Relaxed point defects in TlK2Sc3O6 (C2/m)

Each is one defect in a periodic cell, named by the atoms that it adds and removes. Nearby atoms may have rearranged, and its site needn't be the most stable one. Unless it was free, the lattice is the bulk crystal's, which may come from another functional.

One O vacancy (K10O29Sc15Tl5, charge +2), loosely relaxed in r2SCAN:
59
Lattice="0 -9.7012 0 7.4683 0 -6.1977 6.5351 -4.8506 6.1972" pbc="T T T"
O 5.578 -6.495 -4.193
O 8.431 -4.888 -4.169
O 5.605 -3.253 -4.197
O 8.457 -1.643 -4.17
O 5.525 -9.69 -4.14
Sc 6.562 -4.862 -3.083
Sc 3.748 -3.227 -3.08
Sc 9.323 -3.235 -3.119
Sc 6.543 -1.602 -3.145
Sc 3.717 -0.052 -3.068
Sc 9.433 -9.874 -3.011
Sc 6.324 -8.108 -3.014
Sc 9.438 -6.3 -2.955
O 7.534 -9.637 -2.207
O 10.183 -8.078 -2.17
O 7.495 -6.574 -2.185
O 4.684 -4.869 -2.055
O 7.465 -3.224 -2.079
O 4.661 -1.639 -2.055
O 10.282 -11.361 -2.019
O 4.609 -8.062 -2.01
O 10.337 -4.821 -2.014
K 8.389 -11.315 -0.051
K 8.405 -8.091 -0.088
K 5.615 -3.218 -0.063
K 11.195 -12.941 0.003
K 2.84 -8.073 -0.037
K 5.619 -6.458 -0.013
K 11.206 -6.462 0.026
Tl 2.817 -4.834 0.02
K 0.014 -3.221 0.011
K 2.813 -1.615 0.003
Tl 5.619 -9.703 0.292
Tl 11.187 -9.691 0.299
Tl 8.407 -4.85 0.264
O 9.307 -12.945 2.004
O 6.53 -11.312 2.015
O 3.749 -9.696 2.026
O 9.326 -9.702 2.02
O 6.512 -8.069 2.031
O 3.728 -6.46 2.042
O 9.314 -6.47 2.027
O 6.548 -4.847 2.013
O 3.769 -3.22 2.021
Sc 4.69 -4.819 3.029
Sc 7.49 -12.904 3.062
Sc 4.706 -11.34 3.129
Sc 10.22 -11.294 3.103
Sc 7.472 -9.68 3.121
Sc 4.646 -8.083 3.136
Sc 7.469 -6.504 3.093
O 5.617 -9.69 4.143
O 5.626 -12.939 4.169
O 8.387 -11.324 4.167
O 8.399 -8.074 4.163
O 5.628 -6.4 4.24
O 8.368 -4.853 4.18
Tl 6.558 -4.801 5.858
K 6.505 -11.253 6.14

One O vacancy (K10O29Sc15Tl5, charge +1, atomic moments summing to 0.5 μB), loosely relaxed in r2SCAN:
59
Lattice="0 -9.7012 0 7.4683 0 -6.1977 6.5351 -4.8506 6.1972" pbc="T T T"
Tl 7.555 -9.561 -5.677
O 5.584 -9.706 -4.179
O 5.592 -6.485 -4.216
O 8.42 -4.861 -4.191
O 5.61 -3.245 -4.201
O 8.423 -1.631 -4.188
Sc 6.546 -4.864 -3.099
Sc 3.724 -3.241 -3.088
Sc 9.324 -3.234 -3.107
Sc 6.519 -1.635 -3.077
Sc 9.426 -9.819 -3.006
Sc 6.379 -8.092 -3.014
Sc 9.408 -6.334 -3.001
O 7.519 -9.661 -2.152
O 10.193 -8.065 -2.158
O 7.486 -6.554 -2.165
O 4.625 -8.061 -2.051
O 4.696 -4.869 -2.084
O 7.459 -3.223 -2.076
O 4.656 -1.65 -2.073
O 10.267 -11.364 -2.037
O 10.309 -4.832 -2.039
K 2.853 -8.067 -0.099
K 8.408 -8.079 -0.075
K 5.602 -3.239 -0.058
K 2.79 -1.604 -0.06
K 11.232 -12.95 -0.045
K 8.396 -11.327 -0.047
K 5.616 -6.452 -0.042
K 11.257 -6.454 -0.042
Tl 2.806 -4.831 0.228
Tl 5.612 -9.714 0.286
Tl 11.204 -9.689 0.285
Tl 8.413 -4.853 0.299
O 9.325 -12.951 1.987
O 6.529 -11.321 1.993
O 3.721 -9.718 1.996
O 9.331 -9.705 1.993
O 6.525 -8.085 1.979
O 9.336 -6.472 1.996
O 3.702 -6.45 1.992
O 6.535 -4.847 2.006
O 3.737 -3.236 2.005
Sc 7.466 -12.942 3.121
Sc 4.696 -11.336 3.097
Sc 10.232 -11.299 3.092
Sc 7.471 -9.689 3.101
Sc 4.655 -8.081 3.085
Sc 7.448 -6.474 3.125
Sc 10.248 -4.887 3.102
Sc 4.721 -4.835 3.105
O 5.6 -12.911 4.134
O 8.391 -11.333 4.121
O 5.616 -9.691 4.104
O 8.387 -8.067 4.121
O 5.573 -6.499 4.102
O 8.422 -4.857 4.127
K 6.521 -11.239 6.085
K 6.533 -8.026 6.138

One K vacancy (K9O30Sc15Tl5, charge -1), relaxed in r2SCAN:
59
Lattice="0 -9.7012 0 7.4683 0 -6.1977 6.5351 -4.8506 6.1972" pbc="T T T"
O 5.594 -9.702 -4.162
O 5.612 -3.224 -4.167
O 8.415 -8.106 -4.142
O 5.59 -6.476 -4.142
O 8.404 -4.824 -4.128
O 8.406 -1.628 -4.149
Sc 9.34 -9.701 -3.091
Sc 6.546 -8.077 -3.126
Sc 3.732 -6.462 -3.097
Sc 9.32 -6.474 -3.119
Sc 6.542 -4.86 -3.118
Sc 9.345 -3.232 -3.09
Sc 6.542 -1.621 -3.086
O 10.28 -11.326 -2.007
O 7.476 -9.706 -2.018
O 4.66 -8.083 -2.022
O 10.281 -8.073 -2.038
O 7.463 -6.478 -2.027
O 10.291 -4.86 -2.027
O 4.674 -4.849 -2.037
O 7.461 -3.221 -2.004
O 4.658 -1.626 -2.024
K 11.284 -12.907 0.004
K 8.423 -11.298 0.009
Tl 11.371 -9.79 -0.003
Tl 5.574 -9.686 -0.008
K 2.722 -8.052 -0.006
K 8.455 -8.105 -0.005
K 11.236 -6.483 -0.016
K 5.584 -6.45 -0.017
Tl 2.636 -4.935 0.001
Tl 8.429 -4.836 -0.003
K 0.001 -3.252 0
K 5.55 -3.255 -0.001
K 2.767 -1.631 0.004
O 9.348 -12.935 2.011
O 6.536 -11.331 2.023
O 3.711 -9.709 2.018
O 9.333 -9.695 2.03
O 6.548 -8.075 1.996
O 3.721 -6.474 2.004
O 9.346 -6.477 2.02
O 6.527 -4.852 2.013
O 3.727 -3.222 2.028
Sc 7.465 -12.921 3.108
Sc 4.68 -11.324 3.122
Sc 7.463 -9.709 3.112
Sc 4.661 -8.086 3.072
Sc 10.27 -8.091 3.092
Sc 7.461 -6.469 3.085
Sc 4.664 -4.85 3.082
Sc 10.269 -4.849 3.096
O 5.594 -12.955 4.133
O 8.41 -11.326 4.14
O 5.602 -9.677 4.119
O 5.597 -6.478 4.144
O 8.391 -8.074 4.16
O 8.408 -4.853 4.157
Tl 6.536 -14.422 6.184

One Sc vacancy (K10O30Sc14Tl5, charge -3), loosely relaxed in r2SCAN:
59
Lattice="0 -9.7012 0 7.4683 0 -6.1977 6.5351 -4.8506 6.1972" pbc="T T T"
Tl 7.394 -9.597 -5.658
O 5.467 -6.266 -4.281
O 5.49 -0.245 -4.262
O 8.604 -8.118 -4.243
O 8.365 -4.856 -4.23
O 5.581 -3.255 -4.154
O 8.393 -1.63 -4.21
Sc 9.28 -6.526 -3.164
Sc 9.359 -3.233 -3.151
Sc 6.534 -4.924 -3.101
Sc 3.712 -3.229 -3.064
Sc 6.536 -1.617 -3.097
Sc 9.335 -9.669 -3.012
Sc 3.793 -6.525 -3.042
O 10.275 -11.4 -2.05
O 10.234 -8.029 -2.056
O 10.286 -4.828 -2.07
O 7.486 -3.258 -2.05
O 4.469 -8.113 -1.964
O 4.699 -4.855 -1.969
O 4.677 -1.628 -1.989
O 7.583 -9.948 -1.936
O 7.599 -6.268 -1.924
Tl 5.677 -9.595 -0.541
Tl 8.459 -4.792 -0.338
K 11.182 -6.497 -0.084
K 11.231 -12.92 0.029
K 13.954 -11.336 0
K 2.802 -8.138 -0.001
K 8.37 -8.065 -0.026
K 5.652 -6.482 -0.006
Tl 2.799 -4.861 -0.028
K 2.802 -1.523 -0.002
K 8.426 -11.352 0.073
K 5.639 -3.18 0.054
Tl 11.141 -9.646 0.326
O 3.768 -6.467 1.991
O 9.331 -6.546 2.045
O 6.51 -4.845 2.035
O 3.736 -3.218 1.978
O 9.365 -12.881 2.056
O 6.57 -11.343 2.057
O 3.714 -9.717 2.075
O 9.315 -9.675 2.065
O 6.558 -8.059 2.055
Sc 10.274 -4.818 3.008
Sc 7.465 -12.951 3.134
Sc 4.666 -11.295 3.096
Sc 7.445 -9.714 3.084
Sc 4.668 -8.099 3.056
Sc 7.471 -6.442 3.107
Sc 4.689 -4.863 3.107
O 5.576 -12.911 4.141
O 5.569 -6.492 4.137
O 8.425 -4.867 4.12
O 8.37 -11.313 4.207
O 5.626 -9.7 4.162
O 8.403 -8.068 4.217
K 6.494 -8.032 6.147

One Sc vacancy (K10O30Sc14Tl5, charge -2, atomic moments summing to 0.9 μB), loosely relaxed in r2SCAN:
59
Lattice="0 -9.7012 0 7.4683 0 -6.1977 6.5351 -4.8506 6.1972" pbc="T T T"
Tl 7.41 -9.588 -5.637
O 5.476 -6.249 -4.329
O 5.506 -0.246 -4.267
O 8.61 -8.114 -4.203
O 8.377 -4.862 -4.208
O 5.592 -3.271 -4.181
O 8.402 -1.629 -4.186
Sc 9.298 -6.511 -3.151
Sc 3.779 -6.519 -3.058
Sc 6.537 -4.91 -3.102
Sc 9.363 -3.236 -3.134
Sc 6.536 -1.61 -3.098
Sc 9.337 -9.677 -2.994
O 10.28 -11.389 -2.013
O 4.456 -8.109 -1.995
O 10.241 -8.052 -2.005
O 4.69 -4.863 -1.996
O 10.274 -4.83 -2.034
O 7.469 -3.272 -2.033
O 4.671 -1.629 -2.012
O 7.566 -9.952 -1.93
O 7.589 -6.252 -1.884
Tl 5.661 -9.588 -0.563
Tl 8.442 -4.791 -0.316
K 11.198 -6.486 -0.083
K 11.249 -12.927 0.02
K 13.986 -11.339 -0.006
K 2.802 -8.137 0.001
K 8.348 -8.07 -0.019
K 5.623 -6.486 0.002
Tl 2.801 -4.854 -0.036
K 2.802 -1.519 -0.001
K 8.409 -11.346 0.075
K 5.612 -3.168 0.054
Tl 11.158 -9.644 0.304
O 9.36 -12.902 2.011
O 9.327 -9.673 2.026
O 3.749 -6.471 2.027
O 9.33 -6.539 2.013
O 6.508 -4.845 2.018
O 3.722 -3.223 2.002
O 6.56 -11.338 2.058
O 3.713 -9.716 2.091
O 6.547 -8.068 2.056
Sc 10.268 -4.827 2.988
Sc 7.458 -12.959 3.127
Sc 4.668 -11.293 3.099
Sc 7.443 -9.714 3.075
Sc 4.675 -8.106 3.068
Sc 10.242 -8.084 3.119
Sc 7.468 -6.442 3.101
Sc 4.693 -4.863 3.117
O 5.585 -12.917 4.139
O 5.582 -6.487 4.138
O 8.426 -4.869 4.104
O 8.392 -11.312 4.175
O 5.627 -9.702 4.183
O 8.413 -8.074 4.194
K 6.523 -8.019 6.147

One Tl vacancy (K10O30Sc15Tl4, charge -1), loosely relaxed in r2SCAN:
59
Lattice="0 -9.7012 0 7.4683 0 -6.1977 6.5351 -4.8506 6.1972" pbc="T T T"
O 5.61 -6.491 -4.165
O 8.386 -4.853 -4.176
O 5.613 -3.219 -4.172
O 5.598 -9.705 -4.124
O 8.407 -8.077 -4.127
O 8.406 -1.63 -4.128
Sc 9.318 -9.705 -3.111
Sc 6.54 -8.104 -3.11
Sc 9.327 -6.484 -3.085
Sc 6.529 -4.853 -3.105
Sc 9.329 -3.225 -3.094
Sc 6.537 -1.608 -3.102
O 10.285 -11.337 -2.01
O 7.482 -9.709 -2.009
O 4.645 -8.076 -2.012
O 10.291 -8.073 -2.013
O 7.459 -6.467 -2.017
O 4.675 -4.857 -2.044
O 10.294 -4.851 -2.037
O 7.464 -3.24 -2.019
O 4.643 -1.632 -2.009
Tl 11.242 -9.708 -0.078
K 11.364 -13.023 0.004
K 8.422 -11.322 0.004
Tl 5.571 -9.705 -0.01
K 2.634 -8.175 -0.009
K 8.42 -8.088 0.004
K 5.581 -6.471 -0.016
K 11.364 -6.383 0
Tl 8.43 -4.857 0.015
K 5.581 -3.239 -0.014
K 0.001 -3.083 0
K 2.636 -1.537 -0.008
Tl 2.76 -4.856 0.08
O 9.354 -12.928 2.001
O 6.538 -11.32 2.008
O 3.708 -9.706 2.029
O 9.326 -9.702 2.036
O 6.542 -8.094 2.004
O 3.712 -6.488 2.005
O 9.354 -6.486 2.005
O 6.52 -4.851 1.999
O 3.718 -3.224 2.001
Sc 7.463 -12.953 3.097
Sc 4.673 -11.334 3.085
Sc 10.264 -11.33 3.1
Sc 7.471 -9.706 3.097
Sc 4.677 -8.075 3.077
Sc 10.272 -8.083 3.092
Sc 7.457 -6.457 3.102
Sc 4.684 -4.855 3.106
Sc 10.27 -4.854 3.093
O 5.592 -12.928 4.121
O 5.594 -6.484 4.122
O 8.406 -4.858 4.114
O 8.386 -11.339 4.163
O 5.615 -9.708 4.169
O 8.391 -8.069 4.157
K 6.534 -11.478 6.191

One interstitial O atom (K10O31Sc15Tl5, charge -2), loosely relaxed in r2SCAN:
61
Lattice="0 -9.7012 0 7.4683 0 -6.1977 6.5351 -4.8506 6.1972" pbc="T T T"
K 7.456 -6.409 -6.154
K 7.455 -3.288 -6.151
Tl 7.461 -9.699 -6.126
O 8.424 -8.125 -4.289
O 8.425 -1.577 -4.286
O 5.546 -9.7 -4.248
O 5.548 -6.478 -4.128
O 8.348 -4.849 -4.075
O 5.55 -3.221 -4.132
Sc 6.559 -8.076 -3.203
Sc 9.344 -3.24 -3.152
Sc 6.56 -1.624 -3.199
Sc 9.374 -9.701 -3.089
Sc 3.699 -6.482 -3.07
Sc 9.344 -6.46 -3.147
Sc 6.577 -4.853 -2.667
O 7.452 -9.702 -2.088
O 10.251 -8.09 -2.051
O 7.569 -6.717 -2.148
O 4.446 -4.851 -2.063
O 10.308 -4.852 -2.113
O 7.568 -2.986 -2.147
O 10.251 -11.31 -2.048
O 4.664 -8.129 -2.048
O 4.662 -1.574 -2.048
O 6.633 -4.855 -0.734
Tl 5.633 -9.703 -0.416
Tl 2.836 -4.848 -0.214
K 11.191 -12.901 -0.051
K 11.191 -6.499 -0.058
K 8.39 -11.345 -0.022
K 2.825 -8.109 0.032
K 8.386 -8.055 -0.019
K 2.827 -1.592 0.028
Tl 8.594 -4.85 0.083
K 5.498 -6.683 0.155
K 5.503 -3.023 0.157
Tl 11.213 -9.701 0.419
O 9.288 -9.7 1.997
O 9.285 -12.867 2.103
O 6.566 -11.331 2.11
O 3.729 -9.7 2.051
O 6.564 -8.072 2.108
O 3.768 -6.507 2.059
O 9.281 -6.538 2.098
O 3.769 -3.195 2.059
O 6.556 -4.848 2.171
Sc 10.222 -4.85 3.019
Sc 7.42 -9.7 3.086
Sc 4.657 -8.107 3.143
Sc 10.241 -8.068 3.12
Sc 4.665 -4.85 3.098
Sc 7.436 -12.936 3.174
Sc 4.657 -11.294 3.151
Sc 7.438 -6.468 3.179
O 5.577 -12.896 4.221
O 5.632 -9.701 4.19
O 5.576 -6.504 4.22
O 8.46 -4.852 4.215
O 8.395 -11.31 4.256
O 8.397 -8.089 4.253

One interstitial O atom (K10O31Sc15Tl5, charge -1, atomic moments summing to 0.9 μB), loosely relaxed in r2SCAN:
61
Lattice="0 -9.7012 0 7.4683 0 -6.1977 6.5351 -4.8506 6.1972" pbc="T T T"
K 7.472 -6.416 -6.158
K 7.47 -3.284 -6.153
Tl 7.453 -9.7 -6.111
O 8.427 -8.121 -4.269
O 8.428 -1.582 -4.267
O 5.55 -9.699 -4.247
O 5.571 -6.461 -4.137
O 8.35 -4.849 -4.07
O 5.572 -3.237 -4.141
Sc 6.571 -8.075 -3.205
Sc 6.569 -1.624 -3.202
Sc 9.376 -9.702 -3.09
Sc 9.345 -6.464 -3.12
Sc 9.343 -3.237 -3.124
Sc 6.603 -4.849 -2.749
O 7.448 -9.701 -2.085
O 4.652 -8.112 -2.065
O 7.556 -6.692 -2.142
O 4.513 -4.839 -2.056
O 7.552 -3.01 -2.14
O 4.652 -1.582 -2.067
O 10.256 -11.309 -2.038
O 10.255 -8.092 -2.039
O 10.287 -4.852 -2.038
O 6.62 -4.858 -0.709
Tl 5.629 -9.703 -0.422
Tl 2.84 -4.848 -0.214
K 11.164 -12.923 -0.055
K 11.172 -6.483 -0.061
K 8.383 -11.332 -0.041
K 2.808 -8.112 0.04
K 8.378 -8.079 -0.037
K 2.813 -1.591 0.035
K 5.468 -6.701 0.162
K 5.471 -3.006 0.16
Tl 11.222 -9.702 0.333
Tl 8.429 -4.862 0.314
O 9.29 -12.91 2.023
O 9.31 -9.699 1.997
O 9.294 -6.486 2.016
O 6.573 -11.338 2.105
O 3.735 -9.701 2.057
O 6.57 -8.064 2.105
O 3.762 -6.489 2.078
O 6.565 -4.849 2.145
O 3.761 -3.212 2.078
Sc 10.26 -11.319 3.1
Sc 7.423 -9.701 3.073
Sc 4.656 -8.11 3.146
Sc 10.254 -8.085 3.093
Sc 4.653 -4.85 3.111
Sc 10.252 -4.847 3.052
Sc 7.427 -12.93 3.192
Sc 4.659 -11.293 3.152
Sc 7.424 -6.471 3.198
O 5.588 -12.902 4.22
O 8.427 -11.321 4.218
O 5.643 -9.702 4.188
O 8.426 -8.074 4.214
O 5.589 -6.498 4.219
O 8.467 -4.852 4.197

One interstitial K atom (K11O30Sc15Tl5, charge +1), loosely relaxed in r2SCAN:
61
Lattice="0 -9.7012 0 7.4683 0 -6.1977 6.5351 -4.8506 6.1972" pbc="T T T"
Tl 7.322 -0.136 -6.073
O 5.643 -3.251 -4.27
O 5.586 -9.707 -4.218
O 8.417 -8.061 -4.155
O 5.602 -6.475 -4.194
O 8.446 -4.858 -4.172
O 8.433 -1.65 -4.21
Sc 6.574 -1.688 -3.25
Sc 6.556 -8.056 -3.18
Sc 6.56 -4.837 -3.153
Sc 9.371 -9.706 -3.085
Sc 3.723 -6.45 -3.074
Sc 9.33 -6.47 -3.007
Sc 9.351 -3.228 -3.037
O 7.483 -9.731 -2.125
O 7.458 -6.486 -2.091
O 4.705 -4.826 -2.125
O 7.428 -3.207 -2.07
O 4.677 -1.655 -2.121
O 10.258 -11.345 -2.033
O 4.686 -8.103 -2.003
O 10.23 -8.084 -1.952
O 10.273 -4.813 -1.945
Tl 5.828 -10.054 -0.585
K 2.15 -8.083 -0.255
K 5.911 -5.998 -0.243
K 11.254 -12.867 -0.028
K 8.499 -11.345 0.001
K 13.921 -11.236 -0.017
K 8.309 -8.084 0.025
K 11.136 -6.505 0.014
K 0.118 -3.299 -0.024
K 2.836 -1.589 0.006
K 5.574 -3.233 0.06
Tl 11.168 -9.669 0.202
Tl 8.551 -4.776 0.225
Tl 2.851 -4.914 0.375
K 4.564 -8.009 0.633
O 9.373 -12.929 2
O 6.535 -11.356 2.037
O 9.33 -9.699 1.998
O 9.323 -6.468 1.99
O 3.742 -3.261 2.05
O 3.713 -9.706 2.139
O 6.518 -8.043 2.127
O 6.497 -4.851 2.068
O 3.718 -6.406 2.209
Sc 7.428 -12.921 3.057
Sc 4.676 -11.302 3.101
Sc 7.462 -9.703 3.069
Sc 10.235 -8.11 3.112
Sc 7.469 -6.479 3.129
Sc 10.25 -4.847 3.064
Sc 4.682 -4.838 3.211
Sc 4.681 -8.111 3.379
O 8.396 -11.312 4.088
O 8.437 -8.07 4.15
O 8.445 -4.876 4.105
O 5.631 -12.904 4.204
O 5.641 -9.719 4.205
O 5.602 -6.483 4.291

One interstitial Sc atom (K10O30Sc16Tl5, charge +3), loosely relaxed in r2SCAN:
61
Lattice="0 -9.7012 0 7.4683 0 -6.1977 6.5351 -4.8506 6.1972" pbc="T T T"
Tl 7.518 -9.7 -5.832
O 5.607 -9.698 -4.163
O 5.644 -6.486 -4.182
O 5.646 -3.21 -4.186
O 8.419 -8.068 -4.056
O 8.395 -4.848 -4.087
O 8.417 -1.63 -4.054
Sc 3.72 -9.699 -3.074
Sc 6.483 -8.096 -3.06
Sc 6.5 -4.848 -3.091
Sc 6.479 -1.602 -3.054
Sc 9.347 -9.698 -3.021
Sc 9.188 -6.637 -2.761
Sc 9.19 -3.059 -2.765
O 10.319 -4.85 -2.194
O 4.624 -8.057 -2.063
O 4.636 -4.849 -2.146
O 4.622 -1.638 -2.06
O 7.427 -9.701 -1.981
O 7.37 -6.488 -1.966
O 7.373 -3.209 -1.967
O 10.266 -11.299 -1.912
O 10.266 -8.097 -1.913
Tl 2.794 -4.848 -0.891
Tl 5.54 -9.697 -0.162
K 11.235 -12.952 0.01
K 8.338 -11.296 0.043
Tl 11.231 -9.698 -0.048
K 2.787 -8.069 0.022
K 8.334 -8.1 0.045
K 0.038 -6.452 0.02
K 5.573 -6.444 0.019
K 11.237 -6.444 0.008
K 5.57 -3.251 0.022
K 0.038 -3.243 0.024
K 2.789 -1.625 0.019
Tl 8.389 -4.848 0.299
Sc 2.832 -4.85 1.715
O 9.333 -9.698 1.94
O 9.33 -12.953 1.976
O 6.508 -11.356 2.017
O 6.509 -8.045 2.017
O 9.328 -6.447 1.978
O 3.691 -9.698 2.118
O 3.763 -6.491 2.073
O 6.541 -4.845 2.113
O 3.763 -3.208 2.072
Sc 10.304 -11.359 2.911
Sc 7.4 -9.701 2.911
Sc 10.308 -8.041 2.904
Sc 7.505 -12.916 3.134
Sc 4.701 -11.279 3.114
Sc 4.702 -8.12 3.11
Sc 7.501 -6.479 3.137
Sc 4.939 -4.85 3.44
O 8.433 -11.29 4.065
O 5.662 -9.7 4.124
O 8.434 -8.107 4.059
O 8.436 -4.851 4.144
O 5.665 -12.874 4.239
O 5.663 -6.526 4.242

One interstitial Sc atom (K10O30Sc16Tl5, charge +2, atomic moments summing to 0.8 μB), loosely relaxed in r2SCAN:
61
Lattice="0 -9.7012 0 7.4683 0 -6.1977 6.5351 -4.8506 6.1972" pbc="T T T"
K 7.505 -6.443 -6.15
K 7.507 -3.251 -6.146
Tl 7.524 -9.7 -5.84
O 5.611 -9.698 -4.163
O 5.653 -6.499 -4.187
O 5.654 -3.195 -4.189
O 8.418 -8.072 -4.054
O 8.416 -1.624 -4.054
O 8.405 -4.848 -4.026
Sc 3.719 -9.699 -3.083
Sc 6.49 -8.092 -3.057
Sc 6.522 -4.849 -3.092
Sc 6.49 -1.604 -3.05
Sc 9.343 -9.699 -3.014
Sc 9.203 -6.601 -2.788
Sc 9.203 -3.095 -2.792
O 4.642 -4.846 -2.191
O 10.353 -4.848 -2.156
O 4.624 -8.061 -2.066
O 4.624 -1.634 -2.064
O 7.423 -9.699 -1.971
O 7.375 -6.502 -1.954
O 7.376 -3.195 -1.954
O 10.251 -11.301 -1.902
O 10.251 -8.096 -1.901
Tl 2.726 -4.853 -0.868
Tl 5.534 -9.7 -0.156
Tl 11.226 -9.699 -0.053
K 11.239 -12.95 0.009
K 8.333 -11.303 0.039
K 8.33 -8.091 0.043
K 2.79 -8.049 0.024
K 5.551 -6.437 0.014
K 11.241 -6.448 0.008
K 5.546 -3.263 0.015
K 2.79 -1.646 0.017
Tl 8.386 -4.846 0.273
Sc 2.9 -4.848 1.665
O 9.321 -9.698 1.937
O 9.334 -12.957 1.969
O 6.504 -11.351 2.015
O 6.505 -8.046 2.017
O 9.332 -6.442 1.97
O 3.684 -9.697 2.126
O 3.749 -6.551 2.1
O 6.528 -4.851 2.083
O 3.747 -3.146 2.093
Sc 10.315 -11.349 2.918
Sc 7.391 -9.698 2.918
Sc 10.316 -8.052 2.913
Sc 7.489 -12.935 3.122
Sc 4.693 -11.282 3.12
Sc 4.695 -8.117 3.119
Sc 7.496 -6.463 3.127
Sc 4.919 -4.853 3.421
O 8.444 -11.318 4.03
O 8.448 -8.081 4.032
O 5.671 -9.7 4.139
O 8.442 -4.849 4.146
O 5.668 -12.876 4.245
O 5.67 -6.523 4.252

One interstitial Tl atom (K10O30Sc15Tl6, charge +3), loosely relaxed in r2SCAN:
61
Lattice="0 -9.7012 0 7.4683 0 -6.1977 6.5351 -4.8506 6.1972" pbc="T T T"
K 7.507 -3.243 -6.156
Tl 7.524 -9.701 -5.85
O 5.633 -9.699 -4.151
O 5.67 -6.487 -4.172
O 5.671 -3.209 -4.174
O 8.441 -8.055 -4.049
O 8.401 -4.847 -3.978
O 8.439 -1.643 -4.047
Sc 6.535 -8.086 -3.062
Sc 6.534 -4.848 -3.06
Sc 6.532 -1.612 -3.054
Sc 9.353 -9.698 -3.011
Sc 9.267 -6.565 -2.766
Sc 9.269 -3.129 -2.772
O 4.629 -8.054 -2.068
O 4.669 -4.85 -2.137
O 4.628 -1.643 -2.066
O 7.436 -9.701 -1.965
O 10.268 -11.287 -1.877
O 10.268 -8.109 -1.877
O 7.396 -6.488 -1.942
O 10.275 -4.849 -1.909
O 7.398 -3.21 -1.944
Tl 2.765 -4.846 -1.181
Tl 5.55 -9.698 -0.26
Tl 11.222 -9.698 -0.081
K 11.259 -12.944 0.04
K 8.347 -11.304 0.042
K 2.802 -8.085 0.045
K 8.344 -8.093 0.044
K 0.042 -6.454 0.037
K 5.563 -6.454 0.04
K 11.261 -6.455 0.036
K 5.56 -3.242 0.047
K 2.803 -1.614 0.038
Tl 8.378 -4.849 0.168
Tl 2.837 -4.85 1.263
O 9.335 -12.961 1.961
O 6.476 -11.362 2.014
O 9.326 -9.699 1.997
O 6.477 -8.038 2.013
O 9.335 -6.438 1.96
O 6.45 -4.846 2.138
O 3.706 -9.697 2.155
O 3.726 -6.488 2.235
O 3.73 -3.21 2.233
Sc 7.339 -9.7 2.833
Sc 10.335 -7.981 2.85
Sc 10.335 -11.418 2.856
Sc 7.448 -12.964 3.113
Sc 7.445 -6.433 3.117
Sc 10.251 -4.849 3.096
Sc 4.688 -11.286 3.166
Sc 4.688 -8.11 3.161
Sc 4.794 -4.847 3.453
O 8.405 -11.339 4.049
O 8.407 -8.056 4.045
O 5.68 -9.7 4.143
O 8.431 -4.85 4.126
O 5.66 -12.885 4.265
O 5.659 -6.51 4.266

One interstitial Tl atom (K10O30Sc15Tl6, charge +1), loosely relaxed in r2SCAN:
61
Lattice="0 -9.7012 0 7.4683 0 -6.1977 6.5351 -4.8506 6.1972" pbc="T T T"
Tl 7.332 -0.124 -6.004
O 5.601 -9.741 -4.252
O 5.673 -6.468 -4.304
O 5.615 -3.202 -4.192
O 8.434 -1.627 -4.159
O 8.403 -8.071 -4.108
O 8.4 -4.852 -4.072
Sc 6.506 -4.851 -3.162
Sc 9.296 -9.713 -3.058
Sc 6.535 -8.082 -3.109
Sc 6.474 -1.614 -3.072
Sc 9.314 -6.491 -3.006
Sc 9.306 -3.167 -3.008
O 4.608 -8.072 -2.337
O 4.668 -4.835 -2.238
O 7.453 -9.697 -2.067
O 4.618 -1.621 -2.107
O 10.228 -11.312 -1.962
O 10.243 -8.102 -1.985
O 7.417 -6.482 -2.036
O 7.437 -3.208 -2.022
O 10.256 -4.809 -1.934
Tl 3.999 -6.458 -0.83
Tl 11.255 -9.75 -0.186
Tl 8.555 -4.656 -0.198
K 2.86 -1.637 -0.099
K 11.306 -12.913 -0.043
K 8.241 -11.237 -0.043
K 8.508 -8.213 -0.041
K 13.951 -8.09 0.02
K 0.14 -6.498 -0.019
K 11.126 -6.537 0.036
K 5.556 -3.292 -0.019
K 2.473 -8.541 0.178
Tl 5.533 -9.586 0.341
K 6.457 -6.463 0.391
Tl 2.621 -4.542 0.568
O 9.292 -12.917 1.834
O 6.495 -11.28 2.038
O 9.238 -9.675 1.959
O 9.246 -6.498 1.976
O 3.741 -9.71 2.101
O 3.747 -3.209 2.138
O 6.501 -8.145 2.156
O 3.696 -6.426 2.193
O 6.471 -4.813 2.174
Sc 10.25 -11.317 2.643
Sc 10.236 -8.067 3.029
Sc 10.24 -4.877 2.997
Sc 7.461 -12.948 3.084
Sc 4.698 -11.312 3.151
Sc 7.499 -9.691 3.186
Sc 4.644 -8.049 3.167
Sc 7.494 -6.454 3.226
Sc 4.698 -4.851 3.231
O 8.49 -11.367 4.068
O 8.457 -4.842 4.106
O 5.631 -12.876 4.216
O 8.407 -8.054 4.163
O 5.606 -9.72 4.256
O 5.582 -6.492 4.262
